Relaxed structures: Nb10Ga6C

In Nb10Ga6C, one Ga atom in 12 was replaced by Si or Sn. All runs used one cell of 34 atoms, in which the atoms and the lattice relaxed.

Nb10Ga6C (P-31m), relaxed in r2SCAN:
{"group": "P-31m", "cell": {"a": 7.747, "c": 5.26}, "sites": [["C", "1a", 0, 0, 0], ["Ga", "6k", 0, 0.4005, 0.2534], ["Nb", "2c", "1/3", "2/3", 0], ["Nb", "2d", "1/3", "2/3", 0.5], ["Nb", "6k", 0, 0.236, 0.752]]}

Nb10Ga6C (P-31m), relaxed in PBEsol:
{"group": "P-31m", "cell": {"a": 7.698, "c": 5.216}, "sites": [["C", "1a", 0, 0, 0], ["Ga", "6k", 0, 0.3999, 0.7469], ["Nb", "2c", "1/3", "2/3", 0], ["Nb", "2d", "1/3", "2/3", 0.5], ["Nb", "6k", 0, 0.2358, 0.2479]]}

Nb10Ga6C (P-31m), relaxed in HSE06:
{"group": "P-31m", "cell": {"a": 7.727, "c": 5.249}, "sites": [["C", "1a", 0, 0, 0], ["Ga", "6k", 0, 0.4011, 0.746], ["Nb", "2c", "1/3", "2/3", 0], ["Nb", "2d", "1/3", "2/3", 0.5], ["Nb", "6k", 0, 0.2348, 0.2472]]}

Si substituting for Ga in Nb10Ga6C (P-31m), 1 in 12, relaxed in r2SCAN:
34
Lattice="7.7328 0 -0.0033 -3.8664 6.6987 0.0017 -0.0045 0 10.5144" pbc="T T T"
C 0.01 0 0.01
Nb 3.861 2.231 -0.001
Nb -0.005 4.467 0
Nb 1.834 0 1.339
Ga 4.642 0 1.316
Nb -0.907 1.575 1.311
Ga 1.546 2.697 1.34
Ga 5.413 4.002 1.338
Nb 2.959 5.124 1.31
Nb 3.859 2.205 2.633
Nb -0.008 4.493 2.635
Si 3.093 0 3.902
Nb 0.924 1.563 3.943
Ga -1.545 2.691 3.926
Ga 2.321 4.008 3.924
Nb -2.943 5.135 3.945
Nb 5.881 0 3.962
C 7.715 0 5.244
Nb 3.858 2.194 5.251
Nb -0.008 4.504 5.253
Nb 1.84 0 6.509
Ga 4.641 0 6.622
Nb -0.913 1.578 6.561
Ga 1.541 2.69 6.579
Ga 5.407 4.009 6.577
Nb 2.954 5.121 6.559
Nb 3.859 2.238 7.883
Nb -0.008 4.46 7.885
Ga 3.092 0 9.171
Nb 5.907 0 9.213
Nb 0.908 1.581 9.216
Ga 6.178 2.681 9.183
Ga 2.311 4.018 9.184
Nb -2.958 5.118 9.218

Si substituting for Ga in Nb10Ga6C (P-31m), 1 in 12, relaxed in PBEsol:
34
Lattice="7.6829 0 -0.0029 -3.8414 6.657 0.0014 -0.0039 0 10.4343" pbc="T T T"
C 0.01 0 0.009
Nb 3.836 2.217 -0.002
Nb -0.005 4.44 0
Nb 1.819 0 1.323
Ga 4.616 0 1.306
Nb -0.901 1.565 1.299
Ga 1.534 2.675 1.327
Ga 5.375 3.982 1.326
Nb 2.94 5.092 1.297
Nb 3.834 2.194 2.612
Nb -0.007 4.463 2.614
Si 3.07 0 3.875
Nb 5.845 0 3.934
Nb 0.918 1.554 3.916
Ga -1.533 2.669 3.898
Ga 2.309 3.988 3.896
Nb -2.924 5.103 3.917
C 7.667 0 5.205
Nb 3.833 2.182 5.213
Nb -0.008 4.475 5.214
Nb 1.826 0 6.461
Nb -0.906 1.567 6.509
Ga 1.529 2.669 6.529
Ga 5.37 3.988 6.527
Nb 2.935 5.09 6.507
Ga 4.616 0 6.57
Nb 3.834 2.224 7.824
Nb -0.007 4.433 7.825
Ga 3.069 0 9.103
Nb 5.871 0 9.147
Nb 0.902 1.569 9.147
Ga 6.141 2.66 9.114
Ga 2.3 3.997 9.115
Nb -2.939 5.088 9.148

Si substituting for Ga in Nb10Ga6C (P-31m), 1 in 12, relaxed in HSE06:
34
Lattice="7.7135 0 -0.0037 -3.8568 6.6816 0.0018 -0.005 0 10.4865" pbc="T T T"
C 0.012 0 0.012
Nb 3.85 2.227 -0.001
Nb -0.006 4.454 0.001
Nb 1.821 0 1.334
Ga 4.626 0 1.311
Nb -0.899 1.561 1.307
Ga 1.545 2.696 1.341
Ga 5.402 3.985 1.339
Nb 2.958 5.12 1.306
Nb 3.849 2.196 2.627
Nb -0.008 4.485 2.628
Si 3.089 0 3.885
Nb 0.915 1.548 3.931
Ga -1.545 2.691 3.914
Ga 2.312 3.99 3.912
Nb -2.942 5.133 3.933
Nb 5.874 0 3.954
C 7.695 0 5.227
Nb 3.848 2.182 5.237
Nb -0.009 4.5 5.239
Nb 1.827 0 6.482
Nb -0.905 1.565 6.541
Nb 2.952 5.117 6.539
Ga 4.625 0 6.613
Ga 1.539 2.689 6.56
Ga 5.395 3.993 6.559
Nb 3.848 2.235 7.862
Nb -0.009 4.447 7.864
Ga 3.092 0 9.144
Nb 5.902 0 9.193
Nb 0.902 1.57 9.197
Ga 6.158 2.677 9.156
Ga 2.301 4.004 9.158
Nb -2.955 5.112 9.199

Sn substituting for Ga in Nb10Ga6C (P-31m), 1 in 12, relaxed in r2SCAN:
34
Lattice="7.7877 0 0.0005 -3.8938 6.7388 -0.0002 0.0007 0 10.5514" pbc="T T T"
Nb 1.814 0 1.253
Ga 4.664 0 1.331
Nb 6.868 1.59 1.312
Ga 1.57 2.684 1.32
Ga -2.324 4.055 1.32
Nb 2.974 5.149 1.312
Nb 3.912 2.31 2.614
Nb 0.018 4.429 2.613
Sn 3.13 0 3.935
Ga 6.206 2.705 3.934
Ga 2.312 4.034 3.934
Nb 6.023 0 3.956
Nb 0.865 1.628 3.983
Nb 4.759 5.111 3.983
C 0.006 0 5.295
Nb 3.907 2.31 5.298
Nb 0.013 4.429 5.298
Nb 1.807 0 6.63
Ga 4.665 0 6.617
Nb -0.92 1.593 6.581
Ga 1.57 2.691 6.639
Ga -2.324 4.048 6.638
Nb 2.974 5.146 6.581
Nb 3.9 2.246 7.921
Nb 0.006 4.493 7.921
Ga 3.127 0 9.215
Nb 5.959 0 9.246
Nb 0.917 1.583 9.235
Ga -1.555 2.702 9.212
Ga 2.339 4.037 9.212
Nb -2.977 5.156 9.235
C 7.774 0 10.543
Nb 3.902 2.246 10.543
Nb 0.009 4.493 10.543

Sn substituting for Ga in Nb10Ga6C (P-31m), 1 in 12, relaxed in PBEsol:
34
Lattice="7.7373 0 0.0008 -3.8687 6.6944 -0.0004 0.001 0 10.4685" pbc="T T T"
Nb 1.803 0 1.245
Ga 4.64 0 1.317
Nb 6.825 1.578 1.299
Ga 1.558 2.662 1.308
Ga -2.311 4.032 1.308
Nb 2.956 5.117 1.299
Nb 3.888 2.294 2.593
Nb 0.019 4.4 2.593
Sn 3.105 0 3.906
Nb 5.981 0 3.924
Ga 6.169 2.683 3.906
Ga 2.3 4.011 3.905
Nb 0.86 1.615 3.954
Nb 4.728 5.079 3.955
C 0.006 0 5.251
Nb 3.882 2.293 5.258
Nb 0.014 4.401 5.257
Nb 6.823 1.58 6.527
Nb 2.954 5.115 6.526
Nb 1.796 0 6.575
Ga 4.64 0 6.566
Ga 1.556 2.668 6.585
Ga -2.312 4.026 6.585
Nb 3.874 2.232 7.859
Nb 0.005 4.462 7.859
Ga 3.101 0 9.144
Ga -1.543 2.679 9.14
Ga 2.326 4.016 9.141
Nb 5.923 0 9.176
Nb 0.911 1.572 9.167
Nb -2.958 5.123 9.167
C 7.726 0 10.461
Nb 3.877 2.232 10.46
Nb 0.009 4.462 10.459

Sn substituting for Ga in Nb10Ga6C (P-31m), 1 in 12, relaxed in HSE06:
34
Lattice="7.7691 0 -0.0002 -3.8845 6.7205 0.0001 -0.0003 0 10.5193" pbc="T T T"
Nb 1.799 0 1.25
Ga 4.647 0 1.33
Nb -0.912 1.577 1.308
Ga 1.569 2.682 1.317
Ga -2.315 4.038 1.318
Nb 2.973 5.143 1.307
Nb 3.902 2.304 2.607
Nb 0.018 4.416 2.607
Sn 3.127 0 3.919
Nb 6.018 0 3.944
Ga 6.188 2.703 3.921
Ga 2.303 4.018 3.921
Nb 0.859 1.613 3.973
Nb 4.743 5.108 3.972
C 0.007 0 5.277
Nb 3.896 2.301 5.28
Nb 0.011 4.419 5.28
Nb 1.794 0 6.601
Ga 4.648 0 6.6
Nb -0.913 1.578 6.557
Ga 1.568 2.69 6.619
Ga -2.317 4.031 6.62
Nb 2.972 5.142 6.557
Nb 3.89 2.24 7.896
Nb 0.005 4.48 7.896
Ga 3.123 0 9.184
Nb 5.952 0 9.223
Nb 0.908 1.569 9.21
Ga -1.555 2.701 9.182
Ga 2.329 4.02 9.182
Nb -2.977 5.151 9.21
C 7.755 0 10.512
Nb 3.893 2.238 10.511
Nb 0.008 4.482 10.512
